Relaxed crystal structures

Y16Mo15O48Te (P-1), relaxed in HSE06:
{"group": "P-1", "cell": {"a": 10.819, "b": 11.065, "c": 11.102, "alpha": 63.41, "beta": 61.51, "gamma": 60.87}, "sites": [["Y", "2i", 0.1032, 0.6639, 0.5942], ["Y", "2i", 0.1117, 0.0938, 0.6646], ["Y", "2i", 0.1178, 0.1542, 0.09], ["Y", "2i", 0.1196, 0.5908, 0.1536], ["Y", "2i", 0.3727, 0.9172, 0.3471], ["Y", "2i", 0.3802, 0.3416, 0.4079], ["Y", "2i", 0.3852, 0.3953, 0.845], ["Y", "2i", 0.3876, 0.8366, 0.9062], ["Mo", "1a", 0, 0, 0], ["Mo", "1b", 0, 0, 0.5], ["Mo", "1c", 0, 0.5, 0], ["Mo", "1d", 0.5, 0, 0], ["Mo", "1e", 0.5, 0.5, 0], ["Mo", "1f", 0.5, 0, 0.5], ["Mo", "1g", 0, 0.5, 0.5], ["Mo", "2i", 0.2477, 0.2447, 0.756], ["Mo", "2i", 0.2485, 0.7527, 0.2474], ["Mo", "2i", 0.2503, 0.2511, 0.249], ["Mo", "2i", 0.2505, 0.7473, 0.7508], ["O", "2i", 0.0548, 0.1862, 0.8674], ["O", "2i", 0.0603, 0.8705, 0.6842], ["O", "2i", 0.0619, 0.387, 0.1849], ["O", "2i", 0.0628, 0.6835, 0.3849], ["O", "2i", 0.1113, 0.936, 0.1399], ["O", "2i", 0.1181, 0.6365, 0.9349], ["O", "2i", 0.1315, 0.1238, 0.4359], ["O", "2i", 0.1463, 0.4343, 0.6121], ["O", "2i", 0.1861, 0.3402, 0.9122], ["O", "2i", 0.1882, 0.4085, 0.3425], ["O", "2i", 0.1905, 0.8411, 0.4086], ["O", "2i", 0.1907, 0.9054, 0.8436], ["O", "2i", 0.2972, 0.5847, 0.6661], ["O", "2i", 0.3076, 0.6574, 0.0922], ["O", "2i", 0.3099, 0.0935, 0.1566], ["O", "2i", 0.3096, 0.1552, 0.5937], ["O", "2i", 0.3462, 0.0592, 0.8984], ["O", "2i", 0.367, 0.3776, 0.0664], ["O", "2i", 0.386, 0.8588, 0.5651], ["O", "2i", 0.3884, 0.5661, 0.3502], ["O", "2i", 0.4331, 0.819, 0.1056], ["O", "2i", 0.4382, 0.1164, 0.3153], ["O", "2i", 0.439, 0.2813, 0.6803], ["O", "2i", 0.441, 0.6323, 0.815], ["Te", "1h", 0.5, 0.5, 0.5]]}

Y16TaMo15O48 (P-1), relaxed in r2SCAN+U:
{"group": "P-1", "cell": {"a": 10.867, "b": 11.139, "c": 11.169, "alpha": 62.69, "beta": 61.06, "gamma": 60.94}, "sites": [["Y", "2i", 0.1144, 0.1616, 0.5903], ["Y", "2i", 0.1154, 0.0893, 0.1579], ["Y", "2i", 0.1147, 0.6605, 0.0926], ["Y", "2i", 0.1164, 0.5885, 0.6573], ["Y", "2i", 0.3847, 0.8407, 0.4094], ["Y", "2i", 0.3846, 0.9121, 0.8416], ["Y", "2i", 0.3868, 0.4078, 0.3405], ["Y", "2i", 0.3882, 0.3395, 0.907], ["Ta", "1a", 0, 0, 0], ["Mo", "1b", 0, 0, 0.5], ["Mo", "1c", 0, 0.5, 0], ["Mo", "1d", 0.5, 0, 0], ["Mo", "1e", 0.5, 0.5, 0], ["Mo", "1f", 0.5, 0, 0.5], ["Mo", "1g", 0, 0.5, 0.5], ["Mo", "1h", 0.5, 0.5, 0.5], ["Mo", "2i", 0.2494, 0.2504, 0.2493], ["Mo", "2i", 0.2488, 0.75, 0.2504], ["Mo", "2i", 0.2488, 0.7509, 0.7514], ["Mo", "2i", 0.2516, 0.2491, 0.7501], ["O", "2i", 0.0564, 0.6904, 0.8903], ["O", "2i", 0.0573, 0.1888, 0.378], ["O", "2i", 0.0585, 0.8761, 0.1827], ["O", "2i", 0.0602, 0.3735, 0.6867], ["O", "2i", 0.118, 0.4388, 0.1351], ["O", "2i", 0.1208, 0.94, 0.6326], ["O", "2i", 0.1218, 0.6316, 0.4369], ["O", "2i", 0.1436, 0.1112, 0.9332], ["O", "2i", 0.1932, 0.9078, 0.3428], ["O", "2i", 0.1937, 0.3432, 0.4065], ["O", "2i", 0.1942, 0.4083, 0.8426], ["O", "2i", 0.1949, 0.844, 0.9073], ["O", "2i", 0.3062, 0.1582, 0.0913], ["O", "2i", 0.306, 0.6575, 0.5938], ["O", "2i", 0.3075, 0.0932, 0.6556], ["O", "2i", 0.3075, 0.5911, 0.1581], ["O", "2i", 0.3692, 0.3767, 0.5625], ["O", "2i", 0.3768, 0.0621, 0.369], ["O", "2i", 0.3765, 0.562, 0.8696], ["O", "2i", 0.3765, 0.8691, 0.0641], ["O", "2i", 0.4388, 0.6217, 0.3141], ["O", "2i", 0.4404, 0.8123, 0.6166], ["O", "2i", 0.4416, 0.3117, 0.1207], ["O", "2i", 0.4438, 0.125, 0.8114]]}

Y16TaMo15O48 (P-1), relaxed in HSE06:
{"group": "P-1", "cell": {"a": 10.772, "b": 11.061, "c": 11.083, "alpha": 62.93, "beta": 61.03, "gamma": 60.91}, "sites": [["Y", "2i", 0.1139, 0.6607, 0.0912], ["Y", "2i", 0.115, 0.0892, 0.1602], ["Y", "2i", 0.1149, 0.1618, 0.5882], ["Y", "2i", 0.116, 0.5877, 0.6587], ["Y", "2i", 0.3854, 0.8393, 0.4109], ["Y", "2i", 0.3863, 0.9128, 0.84], ["Y", "2i", 0.3871, 0.4093, 0.3393], ["Y", "2i", 0.3882, 0.3389, 0.9082], ["Ta", "1a", 0, 0, 0], ["Mo", "1b", 0, 0, 0.5], ["Mo", "1c", 0, 0.5, 0], ["Mo", "1d", 0.5, 0, 0], ["Mo", "1e", 0.5, 0.5, 0], ["Mo", "1f", 0.5, 0, 0.5], ["Mo", "1g", 0, 0.5, 0.5], ["Mo", "1h", 0.5, 0.5, 0.5], ["Mo", "2i", 0.2487, 0.7502, 0.2504], ["Mo", "2i", 0.2493, 0.7507, 0.7512], ["Mo", "2i", 0.2495, 0.2505, 0.2493], ["Mo", "2i", 0.2513, 0.2494, 0.7501], ["O", "2i", 0.0593, 0.1864, 0.377], ["O", "2i", 0.0588, 0.6875, 0.8869], ["O", "2i", 0.059, 0.8768, 0.183], ["O", "2i", 0.0614, 0.3757, 0.6849], ["O", "2i", 0.121, 0.4364, 0.1327], ["O", "2i", 0.1226, 0.6311, 0.4352], ["O", "2i", 0.123, 0.9373, 0.6308], ["O", "2i", 0.1399, 0.1163, 0.9324], ["O", "2i", 0.1927, 0.3444, 0.4053], ["O", "2i", 0.1932, 0.4071, 0.8437], ["O", "2i", 0.1925, 0.9063, 0.3443], ["O", "2i", 0.1955, 0.8436, 0.907], ["O", "2i", 0.3073, 0.656, 0.5952], ["O", "2i", 0.3081, 0.0941, 0.6552], ["O", "2i", 0.3078, 0.157, 0.0927], ["O", "2i", 0.3079, 0.5927, 0.1569], ["O", "2i", 0.3705, 0.3754, 0.5642], ["O", "2i", 0.375, 0.0643, 0.3705], ["O", "2i", 0.3749, 0.8704, 0.0659], ["O", "2i", 0.3759, 0.5639, 0.87], ["O", "2i", 0.4376, 0.6219, 0.3158], ["O", "2i", 0.4394, 0.8143, 0.6182], ["O", "2i", 0.4398, 0.314, 0.1208], ["O", "2i", 0.4422, 0.124, 0.8134]]}

Y16Mo15O44(AsO4) (P-1), relaxed in r2SCAN+U:
{"group": "P-1", "cell": {"a": 10.866, "b": 11.176, "c": 11.182, "alpha": 62.53, "beta": 60.93, "gamma": 60.92}, "sites": [["Y", "2i", 0.1341, 0.5923, 0.6602], ["Y", "2i", 0.1352, 0.0909, 0.1588], ["Y", "2i", 0.1353, 0.1589, 0.5914], ["Y", "2i", 0.1355, 0.6586, 0.0907], ["Y", "2i", 0.3637, 0.3419, 0.9104], ["Y", "2i", 0.3635, 0.4085, 0.3407], ["Y", "2i", 0.3638, 0.8409, 0.4092], ["Y", "2i", 0.3644, 0.9096, 0.841], ["Mo", "1a", 0, 0, 0], ["Mo", "1b", 0, 0, 0.5], ["Mo", "1c", 0, 0.5, 0], ["Mo", "1d", 0.5, 0, 0], ["Mo", "1e", 0.5, 0.5, 0], ["Mo", "1f", 0.5, 0, 0.5], ["Mo", "1g", 0, 0.5, 0.5], ["Mo", "2i", 0.2498, 0.2495, 0.2504], ["Mo", "2i", 0.2497, 0.2503, 0.7499], ["Mo", "2i", 0.2503, 0.7501, 0.2493], ["Mo", "2i", 0.2499, 0.7506, 0.7507], ["As", "1h", 0.5, 0.5, 0.5], ["O", "2i", 0.0562, 0.8427, 0.9079], ["O", "2i", 0.0565, 0.3425, 0.4075], ["O", "2i", 0.0566, 0.4078, 0.8423], ["O", "2i", 0.057, 0.9072, 0.3424], ["O", "2i", 0.1239, 0.3122, 0.1222], ["O", "2i", 0.1251, 0.1211, 0.8125], ["O", "2i", 0.1247, 0.8131, 0.622], ["O", "2i", 0.1268, 0.6195, 0.312], ["O", "2i", 0.1913, 0.3695, 0.5622], ["O", "2i", 0.1908, 0.5633, 0.8739], ["O", "2i", 0.1916, 0.0619, 0.3717], ["O", "2i", 0.1915, 0.8711, 0.0621], ["O", "2i", 0.3064, 0.6319, 0.4394], ["O", "2i", 0.3083, 0.1298, 0.9379], ["O", "2i", 0.3082, 0.9385, 0.6306], ["O", "2i", 0.3088, 0.4371, 0.1288], ["O", "2i", 0.3709, 0.3826, 0.6901], ["O", "2i", 0.3743, 0.6882, 0.88], ["O", "2i", 0.3742, 0.8796, 0.1879], ["O", "2i", 0.3745, 0.1872, 0.3791], ["O", "2i", 0.4432, 0.1573, 0.0928], ["O", "2i", 0.4437, 0.0931, 0.6573], ["O", "2i", 0.4436, 0.592, 0.1578], ["O", "2i", 0.4443, 0.6599, 0.5928]]}

Y16CrMo15O48 (P-1), relaxed in r2SCAN+U:
{"group": "P-1", "cell": {"a": 10.837, "b": 11.135, "c": 11.155, "alpha": 62.56, "beta": 60.96, "gamma": 60.9}, "sites": [["Y", "2i", 0.1323, 0.0904, 0.1577], ["Y", "2i", 0.1339, 0.1598, 0.5942], ["Y", "2i", 0.1336, 0.6641, 0.0903], ["Y", "2i", 0.1352, 0.5912, 0.6591], ["Y", "2i", 0.3582, 0.9119, 0.8446], ["Y", "2i", 0.3632, 0.4095, 0.3418], ["Y", "2i", 0.3641, 0.3413, 0.91], ["Y", "2i", 0.3652, 0.8415, 0.4078], ["Cr", "1a", 0, 0, 0], ["Mo", "1b", 0, 0, 0.5], ["Mo", "1c", 0, 0.5, 0], ["Mo", "1d", 0.5, 0, 0], ["Mo", "1e", 0.5, 0.5, 0], ["Mo", "1f", 0.5, 0, 0.5], ["Mo", "1g", 0, 0.5, 0.5], ["Mo", "1h", 0.5, 0.5, 0.5], ["Mo", "2i", 0.2482, 0.2492, 0.7521], ["Mo", "2i", 0.2485, 0.7515, 0.2491], ["Mo", "2i", 0.2503, 0.2494, 0.2504], ["Mo", "2i", 0.2497, 0.7519, 0.7507], ["O", "2i", 0.0564, 0.3419, 0.408], ["O", "2i", 0.0558, 0.4068, 0.8437], ["O", "2i", 0.0565, 0.9068, 0.3438], ["O", "2i", 0.0586, 0.8523, 0.9071], ["O", "2i", 0.1197, 0.117, 0.8212], ["O", "2i", 0.1219, 0.624, 0.3128], ["O", "2i", 0.125, 0.8125, 0.6221], ["O", "2i", 0.1262, 0.3113, 0.12], ["O", "2i", 0.1803, 0.8792, 0.063], ["O", "2i", 0.1904, 0.3721, 0.5641], ["O", "2i", 0.1907, 0.564, 0.8713], ["O", "2i", 0.1921, 0.0614, 0.3704], ["O", "2i", 0.3071, 0.4392, 0.131], ["O", "2i", 0.3082, 0.1282, 0.9381], ["O", "2i", 0.3085, 0.6297, 0.4363], ["O", "2i", 0.3081, 0.939, 0.6312], ["O", "2i", 0.3705, 0.1887, 0.3833], ["O", "2i", 0.3723, 0.6894, 0.8821], ["O", "2i", 0.3736, 0.3788, 0.688], ["O", "2i", 0.3743, 0.8791, 0.187], ["O", "2i", 0.4421, 0.0924, 0.6585], ["O", "2i", 0.4428, 0.5931, 0.1574], ["O", "2i", 0.4425, 0.6576, 0.5935], ["O", "2i", 0.4452, 0.1577, 0.0922]]}
